Relaxed surfaces of CaSi2 (P6/mmm)

Miller indices refer to the conventional cell with roughly a = 4.0 Å, c = 4.3 Å. A slab's termination, or an adsorbate's site, needn't be the most stable one. Unless it was free, the lattice is the bulk crystal's, which may come from another functional.

A (10-11) slab (6 Ca and 12 Si atoms), relaxed in r2SCAN with the first 6 atoms held:
18
Lattice="4.0396 0 0 2.0198 5.5625 0 0 0 29.526" pbc="T T F"
Si 4.04 2.11 12.95
Ca 2.02 4.524 13.403
Si 2.02 1.376 13.856
Si 4.04 5.472 15.67
Ca 4.04 2.324 16.123
Si 2.02 4.739 16.576
Si 2.02 0.961 7.447
Ca 4.04 3.293 7.986
Si 4.04 0.108 8.335
Si 2.02 4.341 10.273
Ca 2.02 1.142 10.687
Si 4.04 3.501 11.073
Si 2.02 3.347 18.453
Ca 2.02 0.144 18.839
Si 4.04 2.507 19.253
Si 4.04 1.178 21.191
Ca 2.02 3.555 21.54
Si 2.02 0.324 22.079

A (11-22) slab (20 Ca and 40 Si atoms), relaxed in r2SCAN:
60
Lattice="5.9178 0 0 0 13.9936 0 0 0 29.7802" pbc="T T F"
Ca 2.938 0 7.675
Si 0.079 1.153 7.661
Si 0.079 12.84 7.661
Si 4.379 2.362 8.838
Si 4.379 11.631 8.838
Ca 1.568 3.483 8.943
Ca 1.568 10.511 8.943
Si 4.731 4.687 8.969
Si 4.731 9.307 8.969
Si 3.115 5.816 10.19
Si 3.115 8.178 10.19
Ca 0.22 6.997 10.415
Ca 0.257 0 10.549
Si 3.326 1.171 10.625
Si 3.326 12.823 10.625
Si 1.717 2.408 11.804
Si 1.717 11.585 11.804
Ca 4.848 3.52 11.943
Ca 4.848 10.473 11.943
Si 2.077 4.717 12.029
Si 2.077 9.276 12.029
Si 0.51 5.835 13.332
Si 0.51 8.159 13.332
Ca 3.528 6.997 13.445
Ca 3.539 0 13.458
Si 0.636 1.168 13.481
Si 0.636 12.826 13.481
Si 5.143 2.378 14.89
Ca 2.184 3.505 14.89
Si 5.143 4.697 14.89
Si 5.143 9.297 14.89
Ca 2.184 10.488 14.89
Si 5.143 11.615 14.89
Ca 0.83 0 16.322
Si 3.733 1.168 16.299
Ca 0.841 6.997 16.335
Si 3.733 12.826 16.299
Si 3.859 5.835 16.449
Si 3.859 8.159 16.449
Ca 5.438 3.52 17.837
Si 2.291 4.717 17.752
Si 2.291 9.276 17.752
Ca 5.438 10.473 17.837
Si 2.652 2.408 17.976
Si 2.652 11.585 17.976
Ca 4.112 0 19.231
Si 1.043 1.171 19.155
Si 1.043 12.823 19.155
Ca 4.149 6.997 19.365
Si 1.254 5.816 19.59
Si 1.254 8.178 19.59
Ca 2.801 3.483 20.837
Si 5.556 4.687 20.811
Si 5.556 9.307 20.811
Ca 2.801 10.511 20.837
Si 5.907 2.362 20.942
Si 5.907 11.631 20.942
Ca 1.431 0 22.106
Si 4.29 1.153 22.12
Si 4.29 12.84 22.12

A (11-20) slab (8 Ca and 16 Si atoms), relaxed in r2SCAN:
24
Lattice="4.3246 0 0 0 6.9968 0 0 0 29.1586" pbc="T T F"
Ca 0 0 7.503
Si 2.162 2.309 7.479
Si 2.162 4.687 7.479
Si 2.162 1.182 9.528
Ca 0 3.498 9.49
Si 2.162 5.815 9.528
Ca 0 0 11.601
Si 2.162 2.33 11.577
Si 2.162 4.667 11.577
Si 2.162 1.158 13.578
Ca 0 3.498 13.578
Si 2.162 5.839 13.578
Ca 0 0 15.581
Si 2.162 2.341 15.581
Si 2.162 4.656 15.581
Si 2.162 1.169 17.582
Ca 0 3.498 17.558
Si 2.162 5.828 17.582
Si 2.162 2.316 19.63
Si 2.162 4.681 19.63
Ca 0 0 19.669
Si 2.162 1.189 21.68
Ca 0 3.498 21.656
Si 2.162 5.808 21.68

A (11-21) slab (18 Ca and 36 Si atoms), relaxed in r2SCAN:
54
Lattice="5.9178 0 0 2.3546 11.2865 0 0 0 31.4904" pbc="T T F"
Si 1.142 0.29 7.546
Si 2.217 9.648 7.584
Ca 4.015 0.969 8.338
Ca 2.379 6.773 8.471
Si 2.59 3.654 9.225
Si 0.969 1.871 9.259
Si 5.31 7.363 9.254
Si 6.682 9.302 9.378
Ca 5.518 4.388 10.21
Ca 3.753 10.002 10.265
Si 2.496 5.137 11.058
Si 6.55 10.873 11.11
Si 4.092 6.902 11.216
Si 5.932 1.2 11.32
Ca 2.835 2.073 12.015
Ca 6.981 7.68 12.058
Si 5.637 2.935 12.878
Si 3.902 8.552 12.902
Si 1.495 4.523 13.11
Si 5.704 10.117 13.175
Ca 4.359 5.375 13.902
Ca 2.594 11.008 13.92
Si 3.033 0.635 14.682
Si 7.182 6.256 14.697
Si 4.889 2.143 14.978
Si 3.097 7.775 14.988
Ca 1.782 3.032 15.745
Ca 5.918 8.675 15.745
Si 4.592 3.921 16.513
Si 2.82 9.574 16.503
Si 6.448 5.429 16.808
Si 4.654 11.094 16.794
Ca 5.122 0.688 17.588
Ca 3.324 6.342 17.57
Si 6.132 7.232 18.316
Si 2.069 1.541 18.38
Si 3.844 3.128 18.612
Si 2.016 8.798 18.589
Ca 4.854 9.67 19.432
Ca 6.646 3.99 19.475
Si 3.549 4.864 20.171
Si 7.743 10.448 20.274
Si 1.068 0.926 20.432
Si 5.286 6.477 20.38
Ca 2.165 7.348 21.226
Ca 3.963 1.675 21.28
Si 5.154 8.048 22.112
Si 2.594 4.193 22.231
Si 6.525 9.987 22.236
Si 0.974 2.409 22.266
Ca 3.539 10.577 23.019
Ca 5.466 5.094 23.152
Si 2.421 5.773 23.944
Si 3.701 7.702 23.906
